Relaxed structures from a DFT study of cyclo[CH2CHCHCHCHCH] adsorbed on Mo(110)

They can include metastable forms and reference structures, such as a clean host or a free molecule. Learned potentials proposed many of the starting structures, and made any amorphous part.

A slab (C6H7Mo64), relaxed in rev-vdW-DF2 with the first 32 atoms held:
77
Lattice="10.9074 0 0 -3.6358 10.2836 0 0 0 25" pbc="T T F"
Mo 0 0 6
Mo 2.727 0 6
Mo 5.454 0 6
Mo 8.181 0 6
Mo -0.909 2.571 6
Mo 1.818 2.571 6
Mo 4.545 2.571 6
Mo 7.272 2.571 6
Mo -1.818 5.142 6
Mo 0.909 5.142 6
Mo 3.636 5.142 6
Mo 6.363 5.142 6
Mo -2.727 7.713 6
Mo 0 7.713 6
Mo 2.727 7.713 6
Mo 5.454 7.713 6
Mo 0.909 1.285 8.226
Mo 3.636 1.285 8.226
Mo 6.363 1.285 8.226
Mo 9.089 1.285 8.226
Mo 0 3.856 8.226
Mo 2.727 3.856 8.226
Mo 5.454 3.856 8.226
Mo 8.181 3.856 8.226
Mo -0.909 6.427 8.226
Mo 1.818 6.427 8.226
Mo 4.545 6.427 8.226
Mo 7.272 6.427 8.226
Mo -1.818 8.998 8.226
Mo 0.909 8.998 8.226
Mo 3.636 8.998 8.226
Mo 6.363 8.998 8.226
Mo -0.925 10.279 10.448
Mo 5.436 0.014 10.469
Mo -0.902 2.563 10.463
Mo 1.819 2.554 10.468
Mo 4.539 2.59 10.46
Mo 7.271 2.573 10.45
Mo -1.818 5.141 10.455
Mo 0.923 5.13 10.471
Mo 3.645 5.149 10.454
Mo 6.368 5.139 10.474
Mo -2.723 7.712 10.476
Mo 0.003 7.708 10.452
Mo 2.728 7.713 10.454
Mo 5.458 7.714 10.472
Mo 4.541 10.282 10.457
Mo 7.27 10.278 10.466
Mo 6.393 1.272 12.597
Mo 9.051 1.286 12.572
Mo 5.482 3.847 12.594
Mo -0.015 3.908 12.606
Mo 8.206 3.853 12.607
Mo -0.896 6.425 12.605
Mo 4.539 6.431 12.593
Mo 7.279 6.423 12.613
Mo 1.824 6.46 12.592
Mo -1.789 8.972 12.606
Mo 0.94 8.968 12.587
Mo 3.65 8.994 12.611
Mo 6.346 8.98 12.599
Mo 0.918 1.231 12.663
Mo 3.668 1.263 12.731
Mo 2.732 3.846 12.716
H 0.052 1.32 14.477
C 1.245 3.183 14.576
C 2.218 0.845 14.674
C 3.552 1.421 14.899
C 3.684 2.867 14.876
C 2.551 3.744 14.906
H 0.395 3.839 14.88
C 1.031 1.732 14.971
H -1.521 10.105 15.067
H 4.649 3.276 15.205
H 2.643 4.738 15.346
H 4.301 0.838 15.438
H 0.701 1.629 16.024

A slab (C6H7Mo64), relaxed in rev-vdW-DF2 with the first 32 atoms held:
77
Lattice="10.9074 0 0 -3.6358 10.2836 0 0 0 25" pbc="T T F"
Mo 0 0 6
Mo 2.727 0 6
Mo 5.454 0 6
Mo 8.181 0 6
Mo -0.909 2.571 6
Mo 1.818 2.571 6
Mo 4.545 2.571 6
Mo 7.272 2.571 6
Mo -1.818 5.142 6
Mo 0.909 5.142 6
Mo 3.636 5.142 6
Mo 6.363 5.142 6
Mo -2.727 7.713 6
Mo 0 7.713 6
Mo 2.727 7.713 6
Mo 5.454 7.713 6
Mo 0.909 1.285 8.226
Mo 3.636 1.285 8.226
Mo 6.363 1.285 8.226
Mo 9.089 1.285 8.226
Mo 0 3.856 8.226
Mo 2.727 3.856 8.226
Mo 5.454 3.856 8.226
Mo 8.181 3.856 8.226
Mo -0.909 6.427 8.226
Mo 1.818 6.427 8.226
Mo 4.545 6.427 8.226
Mo 7.272 6.427 8.226
Mo -1.818 8.998 8.226
Mo 0.909 8.998 8.226
Mo 3.636 8.998 8.226
Mo 6.363 8.998 8.226
Mo 2.741 0.021 10.44
Mo 2.731 7.712 10.447
Mo 0.006 0.005 10.463
Mo 1.814 2.571 10.461
Mo 4.547 2.571 10.47
Mo 7.281 2.563 10.469
Mo 9.992 2.574 10.458
Mo 3.63 5.142 10.459
Mo 6.36 5.129 10.455
Mo 0.895 5.151 10.464
Mo 9.076 5.156 10.483
Mo -2.712 7.724 10.457
Mo -0.003 7.715 10.46
Mo 5.462 7.71 10.464
Mo 1.825 10.279 10.47
Mo 4.561 10.276 10.468
Mo 0.901 1.291 12.59
Mo 3.627 1.275 12.594
Mo 6.37 1.294 12.613
Mo 9.104 1.284 12.61
Mo 0.024 3.827 12.579
Mo 2.722 3.846 12.611
Mo 5.426 3.816 12.576
Mo 8.205 3.834 12.638
Mo 1.816 6.43 12.595
Mo 4.478 6.41 12.584
Mo 7.194 6.375 12.649
Mo -1.819 8.953 12.63
Mo 0.946 9.006 12.583
Mo 3.648 8.989 12.596
Mo -0.881 6.441 12.711
Mo 6.377 9.001 12.677
C 8.225 5.677 14.635
H -0.477 5.959 14.645
C -1.522 7.94 14.689
C 6.876 7.754 14.775
C -2.842 8.589 14.751
H 8.26 4.611 14.949
C 6.953 6.326 14.88
C -1.446 6.462 15.049
H 5.933 8.216 15.102
H -0.731 8.52 15.18
H 6.102 5.762 15.265
H -2.906 9.549 15.269
H -1.231 6.334 16.129

A slab (C6H7Mo64), relaxed in rev-vdW-DF2 with the first 32 atoms held:
77
Lattice="10.9074 0 0 -3.6358 10.2836 0 0 0 25" pbc="T T F"
Mo 0 0 6
Mo 2.727 0 6
Mo 5.454 0 6
Mo 8.181 0 6
Mo -0.909 2.571 6
Mo 1.818 2.571 6
Mo 4.545 2.571 6
Mo 7.272 2.571 6
Mo -1.818 5.142 6
Mo 0.909 5.142 6
Mo 3.636 5.142 6
Mo 6.363 5.142 6
Mo -2.727 7.713 6
Mo 0 7.713 6
Mo 2.727 7.713 6
Mo 5.454 7.713 6
Mo 0.909 1.285 8.226
Mo 3.636 1.285 8.226
Mo 6.363 1.285 8.226
Mo 9.089 1.285 8.226
Mo 0 3.856 8.226
Mo 2.727 3.856 8.226
Mo 5.454 3.856 8.226
Mo 8.181 3.856 8.226
Mo -0.909 6.427 8.226
Mo 1.818 6.427 8.226
Mo 4.545 6.427 8.226
Mo 7.272 6.427 8.226
Mo -1.818 8.998 8.226
Mo 0.909 8.998 8.226
Mo 3.636 8.998 8.226
Mo 6.363 8.998 8.226
Mo 2.723 -0.001 10.438
Mo 6.363 5.138 10.439
Mo 5.448 0.004 10.466
Mo 8.181 0.001 10.471
Mo 1.804 2.579 10.47
Mo 4.53 2.579 10.462
Mo 7.266 2.571 10.465
Mo 9.996 2.567 10.465
Mo -1.806 5.131 10.47
Mo 0.902 5.131 10.478
Mo 3.636 5.155 10.457
Mo -2.715 7.701 10.462
Mo 0.011 7.716 10.458
Mo 2.73 7.718 10.454
Mo 5.459 7.709 10.466
Mo -3.634 10.277 10.465
Mo 0.916 1.227 12.568
Mo 3.617 1.274 12.593
Mo 6.371 1.273 12.618
Mo 9.081 1.274 12.606
Mo 5.439 3.848 12.59
Mo 8.126 3.844 12.57
Mo 4.604 6.424 12.573
Mo 7.266 6.407 12.593
Mo -1.822 8.982 12.591
Mo 3.651 9.02 12.59
Mo 6.347 9.002 12.618
Mo 0.886 9.055 12.571
Mo -0.028 3.82 12.728
Mo 2.708 3.832 12.673
Mo -0.927 6.398 12.671
Mo 1.857 6.487 12.683
H -0.379 3.216 14.731
C 1.684 3.994 14.721
C -0.427 5.426 14.711
C 2.473 5.217 14.809
C 0.424 6.609 14.798
C 1.843 6.493 14.947
H 2.164 3.101 15.143
C 0.221 4.11 15.12
H 3.515 5.144 15.129
H -1.43 5.546 15.139
H -0.028 7.55 15.12
H 2.413 7.336 15.337
H 0.108 3.959 16.212

A slab (C6H7Mo64), relaxed in rev-vdW-DF2 with the first 32 atoms held:
77
Lattice="10.9074 0 0 -3.6358 10.2836 0 0 0 25" pbc="T T F"
Mo 0 0 6
Mo 2.727 0 6
Mo 5.454 0 6
Mo 8.181 0 6
Mo -0.909 2.571 6
Mo 1.818 2.571 6
Mo 4.545 2.571 6
Mo 7.272 2.571 6
Mo -1.818 5.142 6
Mo 0.909 5.142 6
Mo 3.636 5.142 6
Mo 6.363 5.142 6
Mo -2.727 7.713 6
Mo 0 7.713 6
Mo 2.727 7.713 6
Mo 5.454 7.713 6
Mo 0.909 1.285 8.226
Mo 3.636 1.285 8.226
Mo 6.363 1.285 8.226
Mo 9.089 1.285 8.226
Mo 0 3.856 8.226
Mo 2.727 3.856 8.226
Mo 5.454 3.856 8.226
Mo 8.181 3.856 8.226
Mo -0.909 6.427 8.226
Mo 1.818 6.427 8.226
Mo 4.545 6.427 8.226
Mo 7.272 6.427 8.226
Mo -1.818 8.998 8.226
Mo 0.909 8.998 8.226
Mo 3.636 8.998 8.226
Mo 6.363 8.998 8.226
Mo 1.804 2.551 10.436
Mo 5.468 7.733 10.436
Mo 0.002 -0.001 10.467
Mo 8.175 0.005 10.464
Mo 4.533 2.567 10.455
Mo 7.248 2.588 10.477
Mo 9.992 2.574 10.464
Mo -1.815 5.142 10.456
Mo 0.922 5.135 10.47
Mo 3.645 5.136 10.461
Mo 6.363 5.155 10.455
Mo -2.721 7.708 10.471
Mo 0.013 7.704 10.466
Mo 2.737 7.703 10.47
Mo -0.902 10.28 10.471
Mo 1.819 10.281 10.456
Mo 0.892 1.278 12.582
Mo 3.651 1.262 12.601
Mo 6.361 1.28 12.592
Mo 9.097 1.281 12.614
Mo -0.032 3.847 12.6
Mo 2.712 3.847 12.611
Mo 8.186 3.861 12.592
Mo -0.901 6.42 12.607
Mo 4.549 6.445 12.61
Mo 7.299 6.421 12.601
Mo -1.811 8.993 12.608
Mo 0.918 8.994 12.607
Mo 3.635 9.033 12.6
Mo 6.364 9.017 12.582
Mo 1.787 6.45 12.664
Mo 5.433 3.871 12.774
C 3.767 3.53 14.839
C 2.568 4.345 14.802
C 5.201 5.558 14.838
H 1.825 6.424 14.807
C 4.034 6.418 14.801
C 5.079 4.123 14.959
H 3.671 2.484 15.152
H 1.684 3.851 15.224
C 2.704 5.804 15.191
H 6.157 5.997 15.15
H 4.206 7.416 15.221
H 5.884 3.554 15.431
H 2.541 5.921 16.286

A slab (C6H7Mo64), relaxed in rev-vdW-DF2 with the first 32 atoms held:
77
Lattice="10.9074 0 0 -3.6358 10.2836 0 0 0 25" pbc="T T F"
Mo 0 0 6
Mo 2.727 0 6
Mo 5.454 0 6
Mo 8.181 0 6
Mo -0.909 2.571 6
Mo 1.818 2.571 6
Mo 4.545 2.571 6
Mo 7.272 2.571 6
Mo -1.818 5.142 6
Mo 0.909 5.142 6
Mo 3.636 5.142 6
Mo 6.363 5.142 6
Mo -2.727 7.713 6
Mo 0 7.713 6
Mo 2.727 7.713 6
Mo 5.454 7.713 6
Mo 0.909 1.285 8.226
Mo 3.636 1.285 8.226
Mo 6.363 1.285 8.226
Mo 9.089 1.285 8.226
Mo 0 3.856 8.226
Mo 2.727 3.856 8.226
Mo 5.454 3.856 8.226
Mo 8.181 3.856 8.226
Mo -0.909 6.427 8.226
Mo 1.818 6.427 8.226
Mo 4.545 6.427 8.226
Mo 7.272 6.427 8.226
Mo -1.818 8.998 8.226
Mo 0.909 8.998 8.226
Mo 3.636 8.998 8.226
Mo 6.363 8.998 8.226
Mo 8.195 0.017 10.435
Mo 0.904 5.129 10.448
Mo 3.618 5.133 10.442
Mo 2.735 7.702 10.446
Mo -0.905 2.574 10.47
Mo 1.823 2.566 10.473
Mo 4.545 2.568 10.454
Mo 7.272 2.571 10.457
Mo 9.087 5.144 10.461
Mo 6.347 5.158 10.469
Mo 0.011 7.704 10.472
Mo 5.44 7.729 10.472
Mo 8.178 7.713 10.457
Mo -3.633 10.281 10.467
Mo -0.907 10.282 10.458
Mo 1.833 10.27 10.473
Mo 0.918 1.284 12.606
Mo 3.647 1.27 12.609
Mo 6.373 1.291 12.588
Mo 9.095 1.287 12.591
Mo 2.735 3.839 12.599
Mo 5.466 3.843 12.581
Mo -0.016 3.858 12.591
Mo 8.181 3.85 12.604
Mo -0.93 6.43 12.59
Mo 7.297 6.427 12.604
Mo -1.818 9.001 12.605
Mo 0.87 9.042 12.624
Mo 6.372 8.995 12.603
Mo 1.865 6.418 12.656
Mo 4.559 6.383 12.738
Mo 3.643 8.997 12.693
C 2.158 8.234 14.596
C 3.06 5.935 14.789
C 1.914 6.81 14.825
H 1.274 8.892 14.811
C 4.408 6.486 14.946
C 3.475 8.808 14.888
H 2.9 4.88 15.064
H 0.986 6.486 15.301
H 3.437 9.823 15.305
H 5.125 5.77 15.369
H 5.478 8.277 15.526
C 4.454 7.871 15.574
H 4.194 7.79 16.656
